Relaxed surfaces of Hf6CO2 (P-31m)

Miller indices refer to the conventional cell with roughly a = 5.5 Å, c = 5.1 Å. A slab's termination, or an adsorbate's site, needn't be the most stable one. Unless it was free, the lattice is the bulk crystal's, which may come from another functional.

A (11-21) slab with H added as an adsorbate (8 C, 1 H, 48 Hf and 16 O atoms), relaxed in RPBE with the first 37 atoms held:
73
Lattice="7.708 0 0 -2.8895 15.1429 0 0 0 24.9687" pbc="T T F"
O 0.907 14.169 7.145
O -1.138 11.48 7.192
C -2.726 15.064 7.189
O 0.26 4.125 7.31
O 2.37 6.516 7.326
Hf -1.188 13.682 7.333
Hf 2.235 8.768 7.42
Hf 4.294 11.239 7.42
Hf 3.593 1.292 7.481
Hf 5.695 3.832 7.459
Hf 0.115 6.311 7.507
Hf 0.501 1.933 7.73
Hf 3.082 14.279 7.672
Hf 2.607 4.297 7.824
Hf 4.647 6.72 7.806
Hf -0.912 9.287 7.771
Hf 1.169 11.694 7.771
C 2.728 10.472 8.732
C 4.133 2.974 8.762
Hf 5.684 1.679 9.765
Hf 4.274 9.203 9.79
Hf -1.274 11.711 9.78
Hf 0.757 14.197 9.752
O 0.271 1.825 9.906
Hf 0.146 4.2 9.867
Hf 2.192 6.628 9.888
O 3.109 14.517 9.868
O 4.526 6.946 10.034
O -1.149 9.373 10.009
Hf 3.239 12.186 10.124
Hf -2.31 14.689 10.081
Hf 2.589 2.178 10.216
Hf 4.648 4.627 10.238
Hf 1.163 9.639 10.156
Hf -0.9 7.106 10.288
C -0.806 13.436 11.153
C 0.648 5.824 11.316
Hf 0.745 12.158 12.178
Hf 2.905 14.631 12.228
Hf 0.144 1.934 12.253
Hf -1.316 9.623 12.319
Hf 2.146 4.568 12.385
Hf 4.306 7.076 12.356
O 3.03 12.316 12.427
O 0.993 9.881 12.454
O 2.464 2.292 12.565
O 4.439 4.745 12.609
Hf -2.349 12.627 12.577
Hf -0.303 15.058 12.6
Hf 4.76 2.435 12.705
Hf -0.916 5.068 12.722
Hf 1.12 7.551 12.688
Hf 3.277 10.058 12.689
C 6.31 1.137 13.707
C 4.827 8.79 13.689
Hf -2.76 14.957 14.641
Hf 2.233 2.176 14.738
Hf -1.35 7.597 14.695
Hf 0.769 9.986 14.692
Hf 2.907 12.529 14.659
Hf 4.454 4.973 14.799
Hf 4.748 0.282 15.009
Hf 6.851 2.823 14.987
Hf -0.27 12.941 14.961
Hf 1.02 5.596 15.14
Hf 3.274 8.056 15.091
Hf 5.307 10.479 15.082
O 5.189 12.719 15.132
O -0.416 15.128 15.161
C 2.549 4.198 15.282
O 6.643 5.046 15.336
O 1.036 7.796 15.274
H 5.022 8.664 16.164

A (11-21) slab with H added as an adsorbate (8 C, 1 H, 48 Hf and 16 O atoms), relaxed in RPBE with the first 37 atoms held:
73
Lattice="7.708 0 0 -2.8895 15.1429 0 0 0 24.9687" pbc="T T F"
O 0.907 14.169 7.145
O -1.138 11.48 7.192
C -2.726 15.064 7.189
O 0.26 4.125 7.31
O 2.37 6.516 7.326
Hf -1.188 13.682 7.333
Hf 2.235 8.768 7.42
Hf 4.294 11.239 7.42
Hf 3.593 1.292 7.481
Hf 5.695 3.832 7.459
Hf 0.115 6.311 7.507
Hf 0.501 1.933 7.73
Hf 3.082 14.279 7.672
Hf 2.607 4.297 7.824
Hf 4.647 6.72 7.806
Hf -0.912 9.287 7.771
Hf 1.169 11.694 7.771
C 2.728 10.472 8.732
C 4.133 2.974 8.762
Hf 5.684 1.679 9.765
Hf 4.274 9.203 9.79
Hf -1.274 11.711 9.78
Hf 0.757 14.197 9.752
O 0.271 1.825 9.906
Hf 0.146 4.2 9.867
Hf 2.192 6.628 9.888
O 3.109 14.517 9.868
O 4.526 6.946 10.034
O -1.149 9.373 10.009
Hf 3.239 12.186 10.124
Hf -2.31 14.689 10.081
Hf 2.589 2.178 10.216
Hf 4.648 4.627 10.238
Hf 1.163 9.639 10.156
Hf -0.9 7.106 10.288
C -0.806 13.436 11.153
C 0.648 5.824 11.316
Hf 0.148 1.945 12.249
Hf 0.741 12.16 12.192
Hf 2.905 14.638 12.23
Hf 4.308 7.075 12.345
Hf -1.331 9.617 12.304
Hf 2.153 4.575 12.386
O 3.02 12.314 12.441
O 0.984 9.885 12.473
O 2.464 2.293 12.562
O 4.441 4.746 12.601
Hf -2.346 12.633 12.587
Hf -0.298 15.064 12.596
Hf 4.759 2.444 12.701
Hf -0.917 5.066 12.713
Hf 1.112 7.544 12.688
Hf 3.27 10.053 12.679
C 6.314 1.154 13.697
C 4.812 8.79 13.741
Hf -2.764 14.975 14.631
Hf 2.238 2.192 14.74
Hf -1.322 7.572 14.696
Hf 0.728 9.969 14.681
Hf 2.937 12.567 14.658
Hf 4.475 4.98 14.799
Hf 4.764 0.292 15.014
Hf 6.853 2.831 14.986
Hf 3.244 8.014 15.044
Hf 5.328 10.476 15.043
Hf -0.276 12.986 14.987
Hf 1.029 5.568 15.134
O 5.168 12.751 15.146
O -0.393 15.139 15.137
C 2.577 4.198 15.291
O 6.643 5.088 15.342
O 0.987 7.772 15.265
H -0.498 11.129 15.88

A (11-21) slab (8 C, 48 Hf and 16 O atoms), relaxed in RPBE with the first 37 atoms held:
72
Lattice="7.708 0 0 -2.8895 15.1429 0 0 0 24.9687" pbc="T T F"
O 0.907 14.169 7.145
O -1.138 11.48 7.192
C -2.726 15.064 7.189
O 0.26 4.125 7.31
O 2.37 6.516 7.326
Hf -1.188 13.682 7.333
Hf 2.235 8.768 7.42
Hf 4.294 11.239 7.42
Hf 3.593 1.292 7.481
Hf 5.695 3.832 7.459
Hf 0.115 6.311 7.507
Hf 0.501 1.933 7.73
Hf 3.082 14.279 7.672
Hf 2.607 4.297 7.824
Hf 4.647 6.72 7.806
Hf -0.912 9.287 7.771
Hf 1.169 11.694 7.771
C 2.728 10.472 8.732
C 4.133 2.974 8.762
Hf 5.684 1.679 9.765
Hf 4.274 9.203 9.79
Hf -1.274 11.711 9.78
Hf 0.757 14.197 9.752
O 0.271 1.825 9.906
Hf 0.146 4.2 9.867
Hf 2.192 6.628 9.888
O 3.109 14.517 9.868
O 4.526 6.946 10.034
O -1.149 9.373 10.009
Hf 3.239 12.186 10.124
Hf -2.31 14.689 10.081
Hf 2.589 2.178 10.216
Hf 4.648 4.627 10.238
Hf 1.163 9.639 10.156
Hf -0.9 7.106 10.288
C -0.806 13.436 11.153
C 0.648 5.824 11.316
Hf 0.743 12.155 12.181
Hf 2.901 14.633 12.233
Hf 0.143 1.939 12.255
Hf 4.312 7.075 12.346
Hf -1.319 9.621 12.313
Hf 2.151 4.572 12.39
O 3.024 12.314 12.436
O 0.993 9.886 12.463
O 2.461 2.292 12.565
O 4.441 4.744 12.603
Hf -2.351 12.632 12.581
Hf -0.304 15.059 12.602
Hf 4.755 2.438 12.705
Hf -0.915 5.063 12.716
Hf 1.115 7.548 12.689
Hf 3.277 10.056 12.678
C 6.306 1.143 13.709
C 4.825 8.79 13.737
Hf -2.763 14.963 14.647
Hf 2.23 2.185 14.742
Hf -1.326 7.565 14.699
Hf 0.757 9.974 14.699
Hf 2.901 12.539 14.663
Hf 4.468 4.981 14.799
Hf 4.745 0.284 15.012
Hf 6.849 2.825 14.989
Hf 3.258 8.024 15.05
Hf 5.317 10.495 15.048
Hf -0.27 12.95 14.962
Hf 1.028 5.577 15.139
O 5.182 12.743 15.142
O -0.42 15.134 15.16
C 2.568 4.197 15.285
O 6.642 5.089 15.327
O 0.982 7.776 15.277
